Relaxed structures from a DFT study of Al on C's site next to interstitial H in C (Fd-3m)

They can include metastable forms and reference structures, such as a clean host or a free molecule. Learned potentials proposed many of the starting structures, and made any amorphous part.

A periodic cell (AlC255H), relaxed in r2SCAN:
257
Lattice="-7.1195 7.1195 7.1195 7.1195 -7.1195 7.1195 7.1195 7.1195 -7.1195" pbc="T T T"
C 7.115 5.343 -5.343
C 5.337 7.12 -5.336
C 6.224 4.453 -4.452
C 4.447 6.227 -4.444
C 3.558 3.555 -3.554
C 5.338 5.34 -3.559
C 3.559 7.118 -3.556
C 2.67 2.668 -2.668
C 6.224 2.67 -2.671
C 4.449 4.448 -2.669
C 8.008 4.45 -2.672
C 2.67 6.229 -2.667
C 6.23 6.228 -2.67
C 4.45 8.008 -2.668
C 2.67 9.788 -2.668
C 3.558 1.781 -1.779
C 1.782 3.561 -1.779
C 5.338 3.559 -1.78
C 8.907 3.551 -1.772
C 3.56 5.339 -1.78
C 7.12 5.338 -1.781
C 1.784 7.125 -1.779
C 5.34 7.117 -1.78
C 3.56 8.898 -1.78
C 1.781 10.677 -1.781
Al 10.782 1.675 -1.537
C 2.669 0.893 -0.892
C 6.221 0.887 -0.887
C 0.895 2.674 -0.887
C 4.448 2.668 -0.891
C 8.004 2.654 -0.881
C 2.671 4.449 -0.891
C 6.23 4.446 -0.891
C 0.9 6.241 -0.892
C 4.451 6.227 -0.892
C 2.671 8.011 -0.893
C 6.231 8.007 -0.892
C 4.447 9.787 -0.893
C 0 0.003 0.001
C 3.557 0.006 -0.005
C 7.1 -0.009 0.009
C 10.642 -0.047 0.047
C 1.781 1.782 0.001
C 5.336 1.779 0.001
C 0.015 3.57 0.007
C 3.56 3.556 -0.004
C 7.119 3.556 0.001
C 1.784 5.342 -0.002
C 5.341 5.336 -0.004
C 3.561 7.118 -0.005
C 1.777 8.901 -0.006
C 5.34 8.897 -0.005
C 8.844 1.75 0.054
C 2.668 -0.879 0.878
C 6.218 -0.894 0.894
C 9.783 -0.927 0.929
C 13.344 -0.887 0.888
C 0.893 0.893 0.894
C 4.446 0.892 0.89
C 7.967 0.887 0.934
C 11.563 0.895 0.905
C -0.855 2.675 0.929
C 2.67 2.67 0.89
C 6.224 2.666 0.894
C 9.789 2.669 0.907
C 4.449 4.441 0.881
C 8.011 4.447 0.89
C 0.897 4.455 0.893
C -0.887 6.239 0.894
C 2.671 6.226 0.882
C 6.232 6.226 0.883
C 0.885 8.012 0.881
C 4.451 8.007 0.881
C 2.665 9.793 0.878
C 0.883 11.575 0.879
C 7.115 -1.782 1.783
C 10.674 -1.799 1.8
C 1.78 0.004 1.778
C 5.333 0.002 1.783
C 8.888 -0.009 1.8
C 0.018 1.784 1.8
C 3.558 1.781 1.78
C 7.097 1.776 1.803
C 10.677 1.781 1.792
C -1.772 3.57 1.8
C 1.783 3.56 1.783
C 5.338 3.557 1.778
C 8.898 3.56 1.787
C 0.001 5.343 1.783
C 3.562 5.325 1.763
C 7.121 5.337 1.778
C -1.783 7.125 1.783
C 1.776 7.116 1.768
C 5.343 7.114 1.767
C -0.022 8.902 1.758
C 3.557 8.901 1.764
C 1.77 10.688 1.759
C 4.445 6.202 2.64
C 2.659 8.004 2.643
C 0.85 9.791 2.629
C 6.228 -2.67 2.669
C 9.788 -2.68 2.681
C 0.886 -0.885 2.668
C 4.446 -0.883 2.666
C 8.003 -0.894 2.68
C -0.888 0.892 2.675
C 2.669 0.892 2.671
C 6.216 0.892 2.682
C 9.785 0.887 2.679
C -2.668 2.673 2.679
C 0.899 2.669 2.681
C 4.447 2.669 2.671
C 8.004 2.668 2.677
C 2.67 4.446 2.668
C 6.23 4.444 2.667
C -0.887 4.454 2.68
C -2.673 6.242 2.682
C 0.889 6.23 2.669
C -0.898 8.012 2.666
C 3.57 7.084 3.52
C 1.714 8.91 3.492
C 7.122 -3.558 3.56
C 1.778 -1.771 3.553
C 5.34 -1.772 3.557
C 8.899 -1.783 3.565
C -0.001 0.001 3.561
C 3.558 0.003 3.56
C 7.115 0.002 3.565
C -1.78 1.779 3.564
C 1.784 1.781 3.565
C 5.332 1.78 3.566
C 8.897 1.78 3.564
C -3.561 3.561 3.564
C 0.002 3.559 3.565
C 3.558 3.558 3.559
C 7.119 3.558 3.562
C -1.783 5.343 3.565
C 1.777 5.336 3.56
C 5.341 5.33 3.553
C -3.561 7.126 3.566
C -0.009 7.118 3.557
C -1.784 8.9 3.56
C -0.01 10.68 3.553
H 3.349 9.109 4.203
C 4.559 7.898 4.314
C 2.577 9.881 4.284
C 6.238 -4.444 4.45
C 4.451 -2.653 4.447
C 2.669 -0.886 4.449
C 4.448 4.446 4.448
C 2.663 6.22 4.45
C 6.253 6.205 4.448
C 0.872 8.007 4.447
C 8.013 -2.666 4.452
C 6.231 -0.883 4.452
C 0.89 0.89 4.451
C 4.445 0.892 4.452
C 8.008 0.892 4.452
C -0.891 2.668 4.452
C 2.67 2.669 4.452
C 6.226 2.67 4.451
C -2.673 4.45 4.452
C 0.885 4.445 4.452
C 8.014 4.444 4.451
C -4.451 6.232 4.451
C -0.898 6.227 4.452
C -2.673 8.012 4.452
C 7.124 -5.335 5.339
C 3.562 -1.773 5.34
C 7.139 -1.758 5.343
C 1.78 0 5.339
C 5.338 0.004 5.34
C 0 1.778 5.34
C 3.557 1.78 5.34
C 7.117 1.781 5.339
C -1.787 3.554 5.34
C 1.778 3.557 5.341
C 5.336 3.559 5.339
C -3.562 5.341 5.339
C -0.023 5.319 5.343
C 3.554 5.334 5.339
C 7.13 5.328 5.336
C -5.34 7.122 5.339
C -1.785 7.12 5.34
C 5.369 7.089 5.319
C -0.008 8.896 5.34
C 5.384 -3.506 5.356
C 1.725 7.074 5.356
C 6.239 -6.222 6.23
C 2.685 -2.665 6.238
C 6.266 -2.629 6.227
C 0.892 -0.892 6.228
C 4.452 -0.883 6.233
C 2.67 0.891 6.228
C 6.227 0.893 6.228
C 0.889 2.667 6.228
C 4.445 2.669 6.228
C 8.007 2.671 6.226
C -0.903 4.438 6.228
C 2.664 4.444 6.232
C 6.227 4.448 6.227
C -4.452 4.451 6.226
C -2.674 6.231 6.228
C 0.847 6.192 6.227
C 4.441 6.219 6.23
C 4.609 -4.257 6.382
C 2.476 7.849 6.382
C 1.782 -1.78 7.12
C 5.347 -1.761 7.129
C 0.003 -0.002 7.115
C 3.559 0.003 7.12
C 7.12 0.006 7.117
C 1.782 1.778 7.116
C 5.332 1.782 7.114
C -3.563 3.561 7.113
C -0.004 3.554 7.117
C 3.557 3.557 7.12
C 7.113 3.561 7.113
C -5.342 5.345 7.113
C -1.787 5.338 7.117
C 1.768 5.324 7.126
C 5.335 5.338 7.12
C 5.385 -5.304 7.166
C 3.589 -3.505 7.174
C 2.672 -0.886 8.013
C 0.897 0.89 8.001
C 4.447 0.892 8.009
C -0.887 2.667 8.001
C 2.669 2.668 8.01
C 6.217 2.67 7.998
C 0.884 4.441 8.013
C 4.445 4.446 8.013
C -2.673 4.454 8
C 4.451 -2.629 8.053
C 3.563 -1.758 8.923
C 1.782 0.001 8.897
C 0.014 1.777 8.883
C 3.558 1.78 8.9
C -1.777 3.563 8.887
C 1.779 3.555 8.902
C 5.335 3.559 8.897
C -3.564 5.36 8.877
C -4.452 4.488 9.748
C 2.67 -2.666 9.797
C 0.894 -0.892 9.787
C -0.864 0.893 9.759
C 2.669 0.891 9.79
C -2.665 2.679 9.762
C 0.892 2.668 9.787
C 4.447 2.669 9.79
C -1.745 1.769 10.64
C -3.571 3.624 10.611
C 1.781 -1.78 10.681
C 0.009 -0.003 10.673
C 1.78 1.78 10.679
C 0.892 0.89 11.567
C 0.89 -0.889 13.346

A periodic cell (AlC255H, charge -1, net moment 1 μB), relaxed in r2SCAN:
257
Lattice="-7.1195 7.1195 7.1195 7.1195 -7.1195 7.1195 7.1195 7.1195 -7.1195" pbc="T T T"
C 7.119 5.341 -5.339
C 4.449 6.227 -4.447
C 3.559 3.557 -3.556
C 5.339 5.34 -3.559
C 3.559 7.12 -3.559
C 5.337 8.9 -3.557
C 3.555 10.677 -3.556
C 2.67 2.669 -2.669
C 4.45 4.449 -2.671
C 7.985 4.493 -2.662
C 2.671 6.23 -2.67
C 6.22 6.242 -2.668
C 4.446 8.012 -2.668
C 2.669 9.788 -2.668
C 9.887 3.081 -2.571
C 3.559 1.78 -1.781
C 1.782 3.558 -1.783
C 5.34 3.559 -1.782
C 3.561 5.338 -1.783
C 7.102 5.364 -1.782
C 1.785 7.125 -1.781
C 5.333 7.125 -1.781
C 3.557 8.899 -1.779
C 1.782 10.676 -1.779
Al 10.716 1.777 -1.741
C 8.884 3.681 -1.748
C 2.67 0.892 -0.892
C 0.894 2.671 -0.89
C 4.45 2.667 -0.894
C 8.017 2.677 -0.898
C 2.671 4.442 -0.899
C 6.227 4.454 -0.893
C 0.9 6.236 -0.896
C 4.449 6.23 -0.893
C 2.671 8.01 -0.892
C 6.225 8.013 -0.888
C 0.889 9.79 -0.89
C 4.444 9.787 -0.888
C 2.667 11.568 -0.888
C 0.891 13.347 -0.889
C 3.557 0.006 -0.005
C 1.781 1.78 -0.001
C 5.34 1.78 -0.004
C 8.865 1.762 0.027
C 0.015 3.565 0.007
C 3.562 3.552 -0.008
C 7.121 3.562 -0.005
C 1.784 5.329 -0.014
C 5.339 5.337 -0.005
C 3.558 7.115 -0.005
C 1.777 8.897 -0.003
C 5.334 8.899 0.002
C 3.556 10.678 0.002
C 2.67 -0.877 0.882
C 6.222 -0.891 0.892
C 9.789 -0.916 0.915
C 13.346 -0.888 0.889
C 0.893 0.893 0.892
C 4.45 0.893 0.887
C 7.98 0.895 0.915
C 11.567 0.894 0.896
C -0.854 2.668 0.927
C 2.671 2.667 0.887
C 6.229 2.67 0.888
C 9.791 2.673 0.897
C 0.896 4.445 0.888
C 4.45 4.437 0.877
C 8.012 4.456 0.892
C -0.89 6.234 0.892
C 2.668 6.202 0.864
C 6.23 6.229 0.884
C 0.882 8 0.872
C 4.445 8.007 0.89
C 2.666 9.787 0.891
C 0.889 11.567 0.893
C 1.776 7.073 1.737
C -0.033 8.896 1.749
C 3.556 -1.756 1.764
C 7.117 -1.78 1.782
C 10.675 -1.793 1.793
C 1.78 0.007 1.777
C 5.337 0.007 1.78
C 8.894 -0.003 1.789
C 12.456 0.002 1.781
C 0.018 1.784 1.8
C 3.561 1.781 1.778
C 7.105 1.779 1.793
C 10.678 1.781 1.783
C -1.775 3.565 1.796
C 1.783 3.555 1.781
C 5.341 3.556 1.774
C 8.899 3.562 1.782
C -0.004 5.329 1.778
C 3.562 5.314 1.757
C 7.12 5.34 1.779
C 5.341 7.113 1.769
C 3.543 8.895 1.784
C 1.782 10.673 1.784
C 2.676 -2.626 2.647
C 4.444 6.192 2.636
C 2.643 7.944 2.617
C 0.856 9.755 2.637
C 6.23 -2.664 2.674
C 9.79 -2.676 2.677
C 0.887 -0.878 2.668
C 4.453 -0.874 2.668
C 8.008 -0.889 2.674
C -0.889 0.893 2.674
C 2.671 0.895 2.67
C 6.224 0.897 2.677
C 9.788 0.89 2.672
C -2.671 2.671 2.675
C 0.899 2.667 2.681
C 4.45 2.669 2.668
C 8.008 2.671 2.672
C -0.893 4.445 2.677
C 2.67 4.439 2.665
C 6.232 4.444 2.667
C -2.678 6.236 2.682
C 0.879 6.204 2.66
C -0.909 8 2.663
C -2.672 9.79 2.671
C 4.44 9.796 2.679
C -0.888 11.567 2.67
C 1.59 8.68 3.372
C 3.59 -3.439 3.546
C 3.569 7.068 3.514
C 7.12 -3.558 3.561
C 1.775 -1.756 3.556
C 8.9 -1.781 3.562
C 5.364 -1.745 3.564
C -0.004 0.007 3.561
C 3.561 0.011 3.56
C 7.125 0.012 3.563
C 1.784 1.783 3.565
C 5.337 1.783 3.563
C 8.9 1.782 3.561
C -0.001 3.555 3.565
C 3.56 3.556 3.558
C 7.122 3.558 3.56
C -1.795 5.329 3.566
C 1.775 5.325 3.556
C 5.343 5.326 3.552
C -3.562 7.125 3.567
C -0.044 7.073 3.557
C -1.785 8.897 3.558
C 0.002 10.673 3.564
H 2.277 9.29 4.059
C 4.561 7.878 4.303
C 8.014 -2.666 4.45
C 8.014 0.896 4.449
C 6.23 2.671 4.45
C 4.45 4.444 4.447
C -0.918 6.202 4.45
C 2.664 6.211 4.445
C 0.836 7.944 4.425
C -0.891 9.787 4.447
C 6.235 -4.446 4.453
C 4.493 -2.604 4.454
C 2.671 -0.871 4.453
C 6.246 -0.867 4.45
C 0.888 0.895 4.452
C 4.449 0.898 4.451
C -0.894 2.667 4.453
C 2.67 2.669 4.452
C -2.68 4.442 4.452
C 0.883 4.439 4.452
C 8.015 4.443 4.452
C -4.452 6.23 4.453
C 6.253 6.203 4.451
C -2.674 8.01 4.452
C 7.121 -5.338 5.34
C 7.14 -1.759 5.341
C 1.778 0.011 5.342
C 5.345 0.014 5.341
C -0.004 1.781 5.342
C 3.558 1.784 5.34
C 7.121 1.784 5.339
C -1.79 3.552 5.343
C 1.777 3.556 5.342
C 5.339 3.559 5.339
C -3.564 5.338 5.342
C -0.025 5.314 5.344
C 3.556 5.332 5.337
C 7.131 5.326 5.337
C -5.34 7.12 5.341
C -1.787 7.115 5.339
C 5.363 7.089 5.313
C 0.002 8.895 5.325
C 5.384 -3.512 5.367
C 3.572 -1.741 5.353
C 1.732 7.068 5.351
C 6.234 -6.225 6.229
C 6.265 -2.634 6.23
C 0.887 -0.874 6.235
C 4.456 -0.867 6.238
C 2.67 0.898 6.231
C 6.229 0.896 6.226
C 0.887 2.669 6.231
C 4.445 2.671 6.227
C -0.904 4.437 6.231
C 2.666 4.444 6.231
C 6.23 4.448 6.229
C -2.675 6.23 6.23
C 0.854 6.192 6.226
C 4.443 6.223 6.225
C -0.891 8.007 6.226
C 2.672 -2.604 6.275
C 2.521 7.878 6.343
C 4.604 -4.302 6.385
C 7.119 -7.118 7.118
C 5.346 -1.763 7.128
C 1.783 -1.745 7.146
C -0.001 0.007 7.119
C 3.559 0.014 7.126
C 7.118 0.001 7.112
C 1.781 1.783 7.118
C 5.331 1.784 7.112
C -0.007 3.556 7.122
C 3.557 3.559 7.12
C 7.116 3.559 7.118
C -5.34 5.34 7.121
C -1.787 5.337 7.121
C 1.77 5.326 7.124
C 5.336 5.34 7.118
C -0.013 7.113 7.123
C 3.531 7.089 7.144
C 5.383 -5.309 7.165
C 3.585 -3.512 7.165
C 4.449 -2.634 8.047
C 2.669 -0.867 8.028
C 0.895 0.897 8.005
C 4.445 0.896 8.01
C -0.893 2.67 8.011
C 2.668 2.671 8.011
C 6.213 2.667 7.994
C 0.885 4.444 8.013
C 4.447 4.448 8.012
C -2.675 4.454 8.009
C 3.56 -1.759 8.922
C 1.781 0.012 8.907
C 5.33 0.001 8.9
C 0.011 1.779 8.887
C 3.558 1.784 8.902
C -1.787 3.562 8.903
C 1.778 3.558 8.903
C 5.337 3.559 8.898
C 2.668 -2.666 9.795
C 0.893 -0.889 9.79
C -0.866 0.895 9.762
C 2.668 0.896 9.795
C 0.891 2.671 9.789
C -1.755 1.762 10.646
C 1.78 -1.781 10.682
C 0.007 -0.003 10.675
C 1.78 1.782 10.682
C 0.891 0.89 11.569

A periodic cell (AlC255H, charge -2), relaxed in r2SCAN:
257
Lattice="-7.1195 7.1195 7.1195 7.1195 -7.1195 7.1195 7.1195 7.1195 -7.1195" pbc="T T T"
C 7.12 5.34 -5.337
C 4.45 6.227 -4.447
C 4.447 9.79 -4.445
C 3.559 3.557 -3.557
C 5.341 5.34 -3.559
C 3.559 7.12 -3.56
C 5.336 8.9 -3.557
C 4.452 4.448 -2.671
C 7.985 4.496 -2.658
C 2.672 6.23 -2.671
C 6.219 6.244 -2.667
C 4.445 8.012 -2.668
C 2.668 9.788 -2.668
C 9.879 3.112 -2.579
Al 10.675 1.802 -1.782
C 5.343 3.558 -1.784
C 3.561 5.337 -1.784
C 7.102 5.367 -1.782
C 1.785 7.124 -1.781
C 5.332 7.126 -1.781
C 3.556 8.899 -1.778
C 1.781 10.676 -1.778
C 8.897 3.699 -1.743
C 2.67 0.893 -0.893
C 0.892 2.67 -0.89
C 4.451 2.667 -0.896
C 8.021 2.681 -0.902
C 2.67 4.44 -0.902
C 6.229 4.455 -0.894
C 0.9 6.235 -0.898
C 4.449 6.23 -0.894
C 2.67 8.01 -0.891
C 6.223 8.014 -0.887
C 0.889 9.79 -0.889
C 4.442 9.787 -0.886
C 2.667 11.568 -0.886
C 0.89 13.347 -0.888
C 3.557 0.007 -0.005
C 1.78 1.78 -0.002
C 5.342 1.78 -0.006
C 8.867 1.764 0.022
C 0.013 3.564 0.006
C 3.562 3.551 -0.01
C 7.124 3.563 -0.007
C 1.785 5.324 -0.018
C 5.339 5.337 -0.006
C 3.557 7.113 -0.006
C 1.776 8.896 -0.002
C 5.331 8.899 0.004
C 3.554 10.677 0.005
C 1.779 12.459 0.003
C 2.671 -0.876 0.882
C 6.223 -0.89 0.891
C 9.789 -0.914 0.913
C 13.347 -0.889 0.889
C 0.892 0.893 0.892
C 4.451 0.895 0.886
C 7.982 0.896 0.912
C 11.567 0.895 0.894
C -0.856 2.667 0.926
C 2.671 2.667 0.886
C 6.231 2.671 0.886
C 9.792 2.674 0.895
C 0.895 4.443 0.886
C 4.45 4.437 0.877
C 8.012 4.459 0.893
C -0.89 6.233 0.891
C 2.667 6.195 0.857
C 6.229 6.23 0.885
C 0.882 7.997 0.872
C 4.441 8.008 0.893
C 2.665 9.786 0.896
C 0.89 11.564 0.898
C 1.781 7.069 1.734
C -0.034 8.897 1.748
C 3.556 -1.752 1.765
C 7.118 -1.779 1.782
C 10.675 -1.792 1.792
C 1.779 0.008 1.777
C 5.338 0.008 1.78
C 8.894 -0.002 1.787
C 12.456 0.002 1.78
C 0.018 1.784 1.799
C 3.561 1.782 1.777
C 7.107 1.781 1.791
C 10.678 1.782 1.782
C -1.776 3.564 1.795
C 1.783 3.555 1.779
C 5.341 3.556 1.773
C 8.9 3.562 1.781
C -0.004 5.328 1.778
C 3.561 5.313 1.755
C 7.119 5.341 1.78
C 5.339 7.113 1.769
C 3.541 8.895 1.791
C 1.785 10.67 1.792
C 2.68 -2.623 2.648
C 4.442 6.193 2.637
C 2.63 7.942 2.62
C 0.856 9.734 2.638
C 6.231 -2.66 2.675
C 9.79 -2.676 2.677
C 0.888 -0.878 2.67
C 4.455 -0.871 2.668
C 8.01 -0.887 2.673
C -0.89 0.893 2.674
C 2.671 0.896 2.669
C 6.225 0.899 2.675
C 9.788 0.89 2.671
C 0.898 2.667 2.68
C 4.45 2.67 2.667
C 8.008 2.672 2.671
C -0.895 4.443 2.677
C 2.67 4.439 2.664
C 6.231 4.445 2.667
C -2.679 6.235 2.681
C 0.878 6.202 2.659
C -0.91 7.997 2.664
C -2.671 9.79 2.671
C 4.436 9.801 2.683
C -0.884 11.564 2.672
C 1.557 8.632 3.339
C 3.569 7.07 3.513
C 7.119 -3.557 3.562
C 3.594 -3.42 3.56
C 1.776 -1.755 3.558
C 8.9 -1.78 3.561
C 5.371 -1.737 3.566
C -0.004 0.008 3.561
C 3.561 0.013 3.56
C 7.128 0.015 3.563
C 1.783 1.783 3.565
C 5.337 1.784 3.562
C 8.901 1.783 3.561
C -0.002 3.555 3.565
C 3.56 3.557 3.557
C 7.122 3.559 3.56
C 10.672 3.556 3.564
C -1.8 5.324 3.567
C 1.773 5.324 3.555
C 5.342 5.326 3.551
C -3.563 7.124 3.567
C -0.048 7.069 3.563
C -1.784 8.896 3.558
C 0.01 10.67 3.566
H 2.222 9.427 4.003
C 4.557 7.88 4.307
C 8.013 -2.666 4.449
C 4.498 -2.596 4.45
C 6.25 -0.863 4.449
C 8.015 0.898 4.449
C 6.23 2.672 4.45
C 4.449 4.445 4.447
C -0.925 6.195 4.449
C 2.663 6.212 4.445
C 0.839 7.942 4.411
C -4.45 9.788 4.449
C -0.886 9.786 4.447
C 6.233 -4.446 4.454
C 2.672 -0.868 4.454
C 0.888 0.896 4.453
C 4.45 0.9 4.451
C -0.896 2.667 4.453
C 2.669 2.67 4.451
C -2.683 4.44 4.452
C 0.882 4.439 4.451
C 8.015 4.444 4.452
C -4.453 6.23 4.453
C 6.251 6.205 4.451
C -2.673 8.01 4.451
C 7.119 -5.338 5.34
C 8.901 -3.563 5.335
C 7.139 -1.759 5.34
C 1.779 0.013 5.343
C 5.346 0.017 5.341
C -0.005 1.782 5.343
C 3.557 1.786 5.339
C 7.121 1.785 5.339
C -1.792 3.551 5.344
C 1.776 3.557 5.341
C 5.338 3.56 5.338
C -3.566 5.337 5.343
C -0.027 5.313 5.343
C 3.555 5.333 5.336
C 7.13 5.327 5.337
C -5.341 7.12 5.341
C -1.787 7.113 5.338
C 5.359 7.092 5.313
C -3.56 8.899 5.338
C 0.009 8.895 5.322
C 5.379 -3.515 5.366
C 3.573 -1.737 5.355
C 1.732 7.07 5.35
C 6.232 -6.225 6.229
C 6.262 -2.637 6.229
C 0.886 -0.871 6.237
C 4.456 -0.864 6.238
C 2.669 0.9 6.232
C 6.229 0.897 6.226
C 0.886 2.67 6.232
C 4.444 2.671 6.225
C -0.905 4.437 6.232
C 2.665 4.445 6.231
C 6.23 4.448 6.229
C -2.675 6.23 6.23
C 0.855 6.193 6.224
C 4.442 6.225 6.224
C -0.889 8.008 6.223
C 2.668 -2.596 6.28
C 2.526 7.88 6.338
C 4.596 -4.318 6.377
C 7.118 -7.118 7.118
C 5.345 -1.763 7.127
C -0.002 0.008 7.12
C 3.559 0.017 7.128
C 7.119 0.001 7.111
C 1.78 1.784 7.119
C 5.328 1.786 7.11
C -0.009 3.556 7.123
C 3.557 3.56 7.12
C 7.115 3.558 7.119
C -1.787 5.337 7.121
C 1.77 5.326 7.124
C 5.336 5.341 7.117
C -0.012 7.113 7.12
C 3.531 7.092 7.14
C 5.381 -5.309 7.163
C 3.584 -3.515 7.161
C 1.784 -1.737 7.153
C 4.447 -2.637 8.044
C 2.667 -0.863 8.032
C 0.894 0.899 8.007
C 4.444 0.897 8.011
C -0.895 2.671 8.013
C 2.668 2.672 8.011
C 6.208 2.666 7.99
C 0.885 4.445 8.013
C 4.447 4.448 8.012
C -2.676 4.455 8.011
C 3.559 -1.759 8.921
C 1.781 0.015 8.91
C 5.33 0.001 8.901
C 0.009 1.781 8.888
C 3.558 1.785 8.903
C -1.788 3.563 8.906
C 1.778 3.559 8.903
C 5.337 3.558 8.897
C 2.667 -2.666 9.795
C 0.892 -0.887 9.791
C -0.87 0.896 9.764
C 2.667 0.898 9.797
C 0.89 2.672 9.79
C -1.76 1.764 10.649
C 1.779 -1.78 10.682
C 0.005 -0.002 10.676
C 1.779 1.783 10.682
C 0.89 0.89 11.57
